Relaxed point defects in Zn2TeSe (R3m)

Each is one defect in a periodic cell, named by the atoms that it adds and removes. Nearby atoms may have rearranged, and its site needn't be the most stable one. Unless it was free, the lattice is the bulk crystal's, which may come from another functional.

Cu in place of one Zn atom (CuSe25Te25Zn49, charge -1), relaxed in r2SCAN+rVV10:
100
Lattice="-10.3769 -5.9911 6.7703 0 11.9822 6.7703 -10.3769 5.9911 -6.7703" pbc="T T T"
Zn -10.376 5.989 -6.763
Se -10.378 5.99 -4.324
Zn -12.456 4.79 -3.578
Zn -8.302 4.789 -3.578
Zn -10.379 8.388 -3.578
Te -18.674 1.199 -0.954
Te -14.524 1.198 -0.957
Te -10.377 1.2 -0.961
Te -6.231 1.199 -0.957
Te -2.079 1.2 -0.953
Te -16.599 4.794 -0.956
Te -12.444 4.797 -0.954
Te -8.311 4.798 -0.954
Te -4.156 4.795 -0.956
Te -14.525 8.385 -0.96
Te -10.377 8.376 -0.955
Te -6.23 8.384 -0.959
Te -12.453 11.976 -0.956
Te -8.301 11.975 -0.956
Te -10.377 15.571 -0.954
Zn -16.597 -0.006 0.01
Zn -4.157 -0.003 0.009
Zn -18.678 3.6 0.009
Zn -14.519 3.597 0.016
Zn -6.236 3.598 0.016
Zn -2.076 3.601 0.009
Zn -10.377 10.771 0.015
Zn -12.457 14.373 0.009
Zn -8.296 14.372 0.01
Zn -10.377 3.588 0.053
Zn -12.456 7.19 0.055
Zn -8.298 7.19 0.057
Se -16.601 -0.002 2.45
Se -12.453 -0.006 2.449
Se -8.302 -0.004 2.449
Se -4.155 0.001 2.45
Se -18.678 3.596 2.45
Se -2.078 3.597 2.449
Se -16.606 7.19 2.449
Se -4.149 7.19 2.45
Se -14.53 10.782 2.449
Se -12.453 14.373 2.449
Se -8.302 14.373 2.45
Se -14.519 3.598 2.452
Se -10.378 3.622 2.462
Se -6.238 3.6 2.452
Se -12.423 7.168 2.464
Se -8.334 7.167 2.466
Se -10.377 10.767 2.451
Se -6.224 10.782 2.45
Cu -10.384 5.975 3.15
Zn -14.522 -1.201 3.184
Zn -10.377 -1.2 3.18
Zn -6.233 -1.2 3.183
Zn -16.589 2.403 3.186
Zn -12.405 2.411 3.162
Zn -8.35 2.413 3.163
Zn -4.17 2.406 3.184
Zn -18.675 5.995 3.184
Zn -14.487 6.02 3.162
Zn -6.269 6.023 3.163
Zn -2.079 5.996 3.184
Zn -12.461 9.529 3.163
Zn -8.295 9.529 3.163
Zn -16.603 9.584 3.181
Zn -4.151 9.585 3.181
Zn -14.532 13.172 3.183
Zn -10.378 13.154 3.182
Zn -6.223 13.172 3.183
Te -10.378 5.988 5.732
Te -10.377 -1.191 5.814
Te -12.449 2.412 5.806
Te -8.304 2.412 5.807
Te -14.513 5.982 5.806
Te -6.241 5.984 5.807
Te -16.597 9.579 5.815
Te -12.44 9.574 5.807
Te -8.314 9.574 5.807
Te -4.156 9.582 5.815
Zn -14.518 1.211 6.778
Zn -10.377 1.215 6.774
Zn -6.235 1.21 6.778
Zn -16.587 4.791 6.779
Zn -12.399 4.823 6.779
Zn -8.356 4.823 6.779
Zn -4.167 4.792 6.778
Zn -10.377 8.323 6.778
Zn -14.512 8.375 6.775
Zn -6.24 8.378 6.774
Zn -12.445 11.966 6.777
Zn -8.309 11.966 6.778
Se -10.377 1.199 9.22
Se -12.452 4.791 9.228
Se -8.301 4.791 9.228
Se -14.526 8.384 9.221
Se -10.377 8.387 9.228
Se -6.227 8.385 9.22
Zn -10.377 3.597 9.954
Zn -12.449 7.186 9.955
Zn -8.305 7.186 9.954

Cu in place of one Zn atom (CuSe25Te25Zn49, atomic moments summing to 0.7 μB), relaxed in r2SCAN+rVV10:
100
Lattice="-10.3769 -5.9911 6.7703 0 11.9822 6.7703 -10.3769 5.9911 -6.7703" pbc="T T T"
Zn -10.384 5.989 -6.761
Se -10.383 5.988 -4.323
Zn -12.46 4.79 -3.583
Zn -8.308 4.791 -3.581
Zn -10.383 8.384 -3.591
Te -18.683 1.196 -0.955
Te -14.53 1.196 -0.957
Te -10.384 1.2 -0.962
Te -6.238 1.198 -0.956
Te -2.086 1.195 -0.96
Te -16.606 4.795 -0.958
Te -12.452 4.799 -0.959
Te -8.317 4.801 -0.955
Te -4.161 4.793 -0.959
Te -14.533 8.389 -0.971
Te -10.381 8.385 -0.964
Te -6.233 8.389 -0.961
Te -12.461 11.977 -0.961
Te -8.303 11.981 -0.961
Te -10.384 15.57 -0.958
Zn -16.605 -0.003 0.012
Zn -4.162 -0.004 0.009
Zn -18.684 3.593 0.009
Zn -14.526 3.592 0.013
Zn -10.387 3.584 0.049
Zn -6.244 3.594 0.015
Zn -2.082 3.591 0.008
Zn -16.614 7.188 0.013
Zn -12.459 7.183 0.046
Zn -4.153 7.183 0.015
Zn -14.547 10.773 0.017
Zn -10.381 10.767 0.022
Zn -6.219 10.775 0.017
Zn -12.462 14.373 0.014
Zn -8.304 14.375 0.016
Zn -8.309 7.182 0.056
Se -12.458 -0.012 2.444
Se -8.306 -0.004 2.448
Se -4.158 -0.003 2.447
Se -18.682 3.593 2.448
Se -14.526 3.594 2.448
Se -6.245 3.596 2.45
Se -2.083 3.593 2.446
Se -16.601 7.187 2.449
Se -6.228 10.783 2.45
Se -12.459 14.374 2.448
Se -16.608 -0.003 2.45
Se -10.387 3.618 2.459
Se -12.418 7.171 2.451
Se -8.34 7.177 2.462
Se -4.16 7.186 2.45
Se -14.531 10.78 2.451
Se -10.381 10.775 2.452
Se -8.307 14.375 2.451
Zn -12.422 2.398 3.142
Cu -10.366 5.98 3.149
Zn -14.529 -1.201 3.179
Zn -10.38 -1.201 3.17
Zn -6.236 -1.2 3.18
Zn -16.599 2.397 3.174
Zn -8.353 2.407 3.158
Zn -4.171 2.398 3.166
Zn -18.678 5.99 3.174
Zn -14.488 6.008 3.152
Zn -6.272 6.008 3.161
Zn -2.083 5.988 3.175
Zn -12.458 9.535 3.161
Zn -8.302 9.545 3.163
Zn -16.604 9.583 3.18
Zn -4.154 9.584 3.176
Zn -14.534 13.175 3.184
Zn -10.384 13.166 3.183
Zn -6.23 13.178 3.184
Te -10.384 5.99 5.722
Te -10.384 -1.197 5.807
Te -12.457 2.404 5.794
Te -8.31 2.414 5.806
Te -14.514 5.99 5.8
Te -6.252 5.987 5.805
Te -16.605 9.58 5.814
Te -12.443 9.57 5.804
Te -8.32 9.572 5.805
Te -4.161 9.579 5.81
Zn -10.381 1.197 6.777
Zn -12.42 4.792 6.779
Zn -8.358 4.808 6.794
Zn -10.379 8.324 6.782
Zn -14.52 8.382 6.78
Zn -6.244 8.379 6.779
Zn -12.451 11.965 6.775
Zn -8.315 11.969 6.78
Se -10.381 1.196 9.217
Se -12.453 4.79 9.219
Se -8.304 4.79 9.229
Se -14.533 8.384 9.219
Se -10.379 8.384 9.224
Se -6.23 8.385 9.219
Zn -12.454 7.188 9.95
Zn -10.38 3.594 9.952
Zn -8.307 7.189 9.954
